Relaxed structures: Pnma LaInO3(001) on Fddd SrN6(011)

1 cell of LaInO3(001) on 1 of SrN6(011), with [100] along [100]; the film is strained by +2.8% and −0.4% in the plane and −1.2% along its normal. The learned potential PET-MAD placed the film on the substrate, for up to three pairs of terminations. DFT then relaxed up to 6 Å on each side of the interface, with the rest of the substrate held and the rest of the film rigid, and the same atoms of each slab alone.

The interface (14 In, 14 La, 60 N, 42 O and 10 Sr atoms), relaxed in r2SCAN+rVV10:
140
Lattice="6.1049 0 0 0 8.1949 0 0 0 53.76" pbc="T T F"
N 0.572 3.419 7.352
N 0.952 7.518 7.365
N 1.555 2.915 7.703
N 6.076 7.008 7.712
N 2.568 2.421 8.071
N 5.063 6.509 8.076
Sr 4.594 3.967 8.842
Sr 3.034 8.065 8.84
N 5.193 1.387 9.33
N 2.432 5.483 9.325
N 6.103 0.883 9.859
N 1.526 4.977 9.858
N 0.909 0.357 10.375
N 0.618 4.448 10.376
N 3.942 3.553 11.389
N 3.687 7.644 11.386
N 3.053 3.008 11.918
N 4.577 7.102 11.916
N 2.164 2.49 12.475
N 5.467 6.588 12.475
Sr 0 4.051 12.94
Sr 1.526 8.148 12.94
N 5.467 1.514 13.405
N 2.164 5.611 13.405
N 4.579 0.981 13.964
N 3.053 5.079 13.964
N 3.69 0.425 14.499
N 3.941 4.522 14.499
N 0.638 3.595 15.479
N 0.889 7.692 15.479
N 1.526 3.038 16.014
N 0 7.136 16.014
N 2.415 2.506 16.572
N 5.216 6.604 16.572
Sr 4.579 4.066 17.038
Sr 3.053 8.164 17.038
N 5.216 1.529 17.503
N 2.415 5.627 17.503
N 0 0.997 18.061
N 1.526 5.094 18.061
N 0.889 0.44 18.596
N 0.638 4.538 18.596
N 3.941 3.611 19.576
N 3.69 7.708 19.576
N 3.053 3.054 20.111
N 4.579 7.151 20.111
N 2.164 2.522 20.67
N 5.467 6.619 20.67
Sr 0 4.082 21.135
Sr 1.526 8.179 21.135
N 2.188 5.642 21.508
N 5.497 1.551 21.677
N 3.056 5.151 22.123
N 4.594 1.002 22.185
N 3.697 0.429 22.673
N 3.926 4.633 22.715
N 0.722 3.803 23.652
N 0.958 7.576 23.705
N 1.582 3.176 24.138
N 0.034 7.105 24.247
N 2.444 2.579 24.669
N 5.219 6.659 24.824
N 5.34 1.662 25.244
Sr 3.116 0.082 25.268
Sr 4.514 4.182 25.306
N 0.039 1.225 25.955
N 2.228 5.853 26.088
N 1.486 4.997 26.375
N 0.842 0.742 26.68
N 0.788 4.099 26.665
O 3.724 0.374 27.635
O 3.833 3.894 27.642
O 5.431 6.286 28.287
La 2.465 2.197 28.523
In 5.652 0.152 28.632
In 5.652 4.222 28.715
La 3.107 6.315 28.779
O 6.069 2.185 29.197
O 1.485 4.678 29.66
O 1.464 7.892 29.671
O 4.519 4.681 30.489
O 4.521 7.931 30.458
O 2.962 2.196 30.799
La 6.075 6.315 31.319
In 2.633 0.16 31.456
In 2.629 4.235 31.46
La 5.336 2.188 31.564
O 2.351 6.296 32.063
O 0.796 0.635 32.54
O 0.802 3.741 32.544
O 3.837 0.625 33.2
O 3.84 3.764 33.196
O 5.407 6.294 33.636
La 2.284 2.196 34.183
In 5.697 0.146 34.281
In 5.698 4.246 34.28
La 3.007 6.294 34.379
O 5.989 2.195 34.926
O 1.454 4.722 35.363
O 1.451 7.863 35.363
O 4.506 4.724 36.027
O 4.503 7.861 36.025
O 2.937 2.196 36.464
La 6.06 6.293 37.01
In 2.645 0.147 37.108
In 2.647 4.245 37.108
La 5.337 2.196 37.207
O 2.355 6.292 37.754
O 0.786 0.624 38.192
O 0.785 3.768 38.19
O 3.837 0.625 38.855
O 3.84 3.764 38.851
O 5.407 6.294 39.291
La 2.284 2.196 39.838
In 5.697 0.146 39.936
In 5.698 4.246 39.935
La 3.007 6.294 40.034
O 5.989 2.195 40.581
O 1.454 4.722 41.018
O 1.451 7.863 41.018
O 4.478 4.764 41.663
O 4.475 7.822 41.663
O 2.953 2.195 42.135
La 6.076 6.295 42.632
In 2.662 0.153 42.772
In 2.665 4.239 42.773
La 5.319 2.194 42.913
O 2.326 6.292 43.418
O 0.73 0.505 43.664
O 0.733 3.876 43.667
O 3.872 3.789 44.549
O 3.865 0.594 44.556
O 5.284 6.291 45.239
In 5.809 0.145 45.514
In 5.809 4.248 45.513
La 2.249 2.2 45.629
La 2.773 6.303 45.676
O 5.947 2.194 45.912
O 1.612 4.445 46.396
O 1.612 8.15 46.402

The strained slab of Pnma LaInO3(001) alone (14 In, 14 La and 42 O atoms), relaxed in r2SCAN+rVV10:
70
Lattice="6.1049 0 0 0 8.1949 0 0 0 32" pbc="T T F"
O 3.663 0.362 6.714
O 3.663 4.063 6.713
O 5.441 6.31 7.133
La 2.509 2.213 7.418
La 3.025 6.31 7.51
In 5.576 0.16 7.591
In 5.576 4.264 7.59
O 0.012 2.212 7.848
O 1.41 4.713 8.551
O 1.409 7.905 8.552
O 4.559 4.638 9.43
O 4.559 7.982 9.431
O 2.966 2.212 9.691
La 6.072 6.31 10.219
In 2.629 0.165 10.33
In 2.63 4.26 10.329
La 5.332 2.212 10.472
O 2.348 6.31 10.951
O 0.807 0.671 11.432
O 0.808 3.753 11.432
O 3.835 0.641 12.088
O 3.838 3.781 12.085
O 5.406 6.31 12.524
La 2.282 2.213 13.072
In 5.695 0.163 13.17
In 5.697 4.262 13.169
La 3.005 6.31 13.268
O 5.988 2.212 13.814
O 1.452 4.739 14.251
O 1.449 7.879 14.252
O 4.505 4.74 14.915
O 4.502 7.878 14.913
O 2.935 2.213 15.353
La 6.058 6.309 15.899
In 2.643 0.163 15.997
In 2.645 4.262 15.997
La 5.335 2.212 16.095
O 2.353 6.309 16.642
O 0.784 0.641 17.081
O 0.783 3.785 17.078
O 3.835 0.641 17.744
O 3.838 3.781 17.74
O 5.406 6.31 18.18
La 2.282 2.213 18.727
In 5.695 0.163 18.825
In 5.697 4.262 18.824
La 3.005 6.31 18.923
O 5.988 2.212 19.469
O 1.452 4.739 19.906
O 1.449 7.879 19.907
O 4.476 4.78 20.551
O 4.473 7.838 20.551
O 2.951 2.211 21.024
La 6.074 6.311 21.52
In 2.66 0.169 21.66
In 2.663 4.255 21.661
La 5.317 2.211 21.801
O 2.324 6.309 22.307
O 0.728 0.521 22.553
O 0.731 3.892 22.556
O 3.864 0.61 23.444
O 3.871 3.805 23.438
O 5.283 6.308 24.127
In 5.807 0.161 24.402
In 5.807 4.265 24.401
La 2.247 2.217 24.518
La 2.771 6.32 24.564
O 5.945 2.211 24.8
O 1.61 4.462 25.284
O 1.61 8.167 25.291
